Relaxed surfaces of FeNi2Ge2 (Cm)

Miller indices refer to the conventional cell with roughly a = 8.6 Å, b = 5.0 Å, c = 6.8 Å, beta = 115.0°. A slab's termination, or an adsorbate's site, needn't be the most stable one. Unless it was free, the lattice is the bulk crystal's, which may come from another functional.

A (001) slab (4 Fe, 8 Ge and 8 Ni atoms, net moment 9.9 μB), relaxed in r2SCAN with the first 6 atoms held:
20
Lattice="4.9171 0 0 -2.4585 4.36 0 0 0 24.703" pbc="T T F"
Ge 2.459 1.46 11.373
Ge 0 2.88 11.415
Ni 2.459 0.01 13.288
Ni 1.243 2.168 13.327
Ni 3.675 2.168 13.327
Ge 2.459 4.316 13.546
Ge 2.459 1.333 7.107
Ni 0 1.396 7.259
Ni -1.222 3.543 7.305
Ni 1.222 3.543 7.305
Ge 0 0.006 9.24
Fe 1.235 2.182 9.328
Fe 3.682 2.182 9.328
Ni 0 4.343 9.551
Ge 0 2.978 15.377
Fe 1.231 0.793 15.569
Fe 3.686 0.793 15.569
Ni 2.459 2.96 15.714
Ge 0 0.081 17.691
Ge 2.459 1.455 17.662

A (11-1) slab (6 Fe, 12 Ge and 12 Ni atoms, net moment 14.5 μB), relaxed in r2SCAN with the first 10 atoms held:
30
Lattice="5.0054 0 0 -0.0559 6.842 0 0 0 24.1899" pbc="T T F"
Ni 0.084 0.009 10.963
Ge 2.552 0.21 11.05
Fe 3.853 2.336 11.278
Ni 1.321 2.464 11.321
Ge 0.038 4.515 11.466
Ge 2.598 3.876 12.761
Ni 1.335 5.913 12.913
Ni 3.813 5.948 12.93
Ge 0.147 1.226 13.13
Fe 2.644 1.441 13.227
Ge 4.936 2.078 7.101
Ni 2.49 1.915 7.151
Fe 1.244 4.185 7.391
Ni 3.662 4.227 7.547
Ge 2.492 6.369 7.476
Ge -0.015 5.743 8.783
Ni 3.8 0.904 9.046
Ni 1.276 0.919 9.05
Ge 2.542 3.033 9.288
Fe 0.052 3.265 9.339
Ni 2.616 5.083 14.818
Ge 0.079 5.255 14.89
Fe 1.429 0.527 15.207
Ni 3.905 0.62 15.228
Ge 2.626 2.67 15.432
Ni 3.946 4.144 16.662
Ni 1.313 4.159 16.652
Ge 0.139 2.094 16.797
Ge 2.677 6.125 17.108
Fe 0.181 6.492 17.12

A (20-1) slab (6 Fe, 12 Ge and 12 Ni atoms, net moment 14.2 μB), relaxed in r2SCAN with the first 10 atoms held:
30
Lattice="4.9171 0 0 2.4585 6.3852 0 0 0 25.9995" pbc="T T F"
Ge 4.917 5.236 11.322
Ni 2.459 5.5 11.316
Ge 4.917 1.309 12.293
Fe 3.686 3.444 12.561
Fe 6.148 3.444 12.561
Ni 3.675 5.952 13.427
Ni 6.16 5.952 13.427
Ge 2.459 1.591 13.686
Ge 4.917 4.17 14.636
Ni 2.459 3.801 14.683
Ge 2.459 4.259 7.066
Ni 4.917 4.406 7.219
Ge 2.459 0.29 7.955
Fe 1.236 2.452 8.272
Fe 3.681 2.452 8.272
Ni 3.701 4.917 9.224
Ni 6.134 4.917 9.224
Ge 4.917 0.564 9.345
Ni 4.917 2.771 10.417
Ge 2.459 3.138 10.398
Ni 2.459 0.121 15.529
Ge 2.459 6.269 15.561
Ge 2.459 2.323 16.631
Fe 3.688 4.461 16.805
Fe 6.147 4.461 16.805
Ni 1.219 0.558 17.611
Ni 3.698 0.558 17.611
Ge 4.917 2.593 18.004
Ni 4.917 4.97 18.742
Ge 2.459 5.329 18.924

A (110) slab (6 Fe, 12 Ge and 12 Ni atoms, net moment 14.7 μB), relaxed in r2SCAN with the first 10 atoms held:
30
Lattice="5.0054 0 0 -2.4711 6.3804 0 0 0 25.7425" pbc="T T F"
Fe 0.229 6.349 11.244
Ge -2.268 6.119 11.299
Ge 2.684 2.289 12.148
Ni -1.024 4.279 12.441
Ni 1.453 4.317 12.434
Fe 1.494 0.447 13.329
Ni 3.968 0.575 13.284
Ge 0.239 2.572 13.564
Ge 2.727 5.004 14.445
Ni 0.259 4.791 14.498
Ge 0.135 4.997 7.083
Fe 2.619 5.257 7.193
Ge 0.152 1.296 7.87
Ni -1.072 3.31 8.301
Ni 1.391 3.31 8.306
Ni -1.072 5.913 9.129
Fe 1.44 5.836 9.152
Ge 2.657 1.576 9.275
Ni 2.686 3.812 10.338
Ge 0.152 3.991 10.282
Ge 2.789 0.742 15.462
Fe 0.272 0.966 15.46
Ge 0.284 3.305 16.418
Ni -0.988 5.298 16.544
Ni 1.543 5.287 16.573
Fe 4.086 1.496 17.525
Ni 1.607 1.557 17.451
Ge 2.8 3.61 17.878
Ni -2.169 5.935 18.484
Ge 0.236 6.092 18.585

A (100) slab (6 Fe, 12 Ge and 12 Ni atoms, net moment 13.9 μB), relaxed in r2SCAN with the first 10 atoms held:
30
Lattice="4.9171 0 0 0 6.8653 0 0 0 24.392" pbc="T T F"
Ni 2.459 4.866 11.019
Ge 0 5.186 11.211
Ni 1.243 0.469 11.362
Ni 3.675 0.469 11.362
Ge 2.459 2.539 11.548
Ge 0 1.899 12.817
Fe 1.228 4.05 13.08
Fe 3.689 4.05 13.08
Ge 2.459 6.225 13.215
Ni 0 6.436 13.373
Ge 2.459 0.32 7.168
Ni 0 6.863 7.193
Ge 0 4.393 7.513
Ni 1.169 2.307 7.564
Ni 3.748 2.307 7.564
Ge 2.459 3.788 8.806
Fe 1.23 5.926 9.097
Fe 3.687 5.926 9.097
Ge 0 1.249 9.363
Ni 2.459 1.411 9.473
Ni 0 2.963 14.973
Ge 2.459 3.286 15.112
Ni 1.217 5.443 15.28
Ni 3.7 5.443 15.28
Ge 0 0.609 15.578
Ge 2.459 6.826 16.864
Fe 1.271 2.16 17.023
Fe 3.646 2.16 17.023
Ge 0 4.304 17.186
Ni 2.459 4.47 17.207
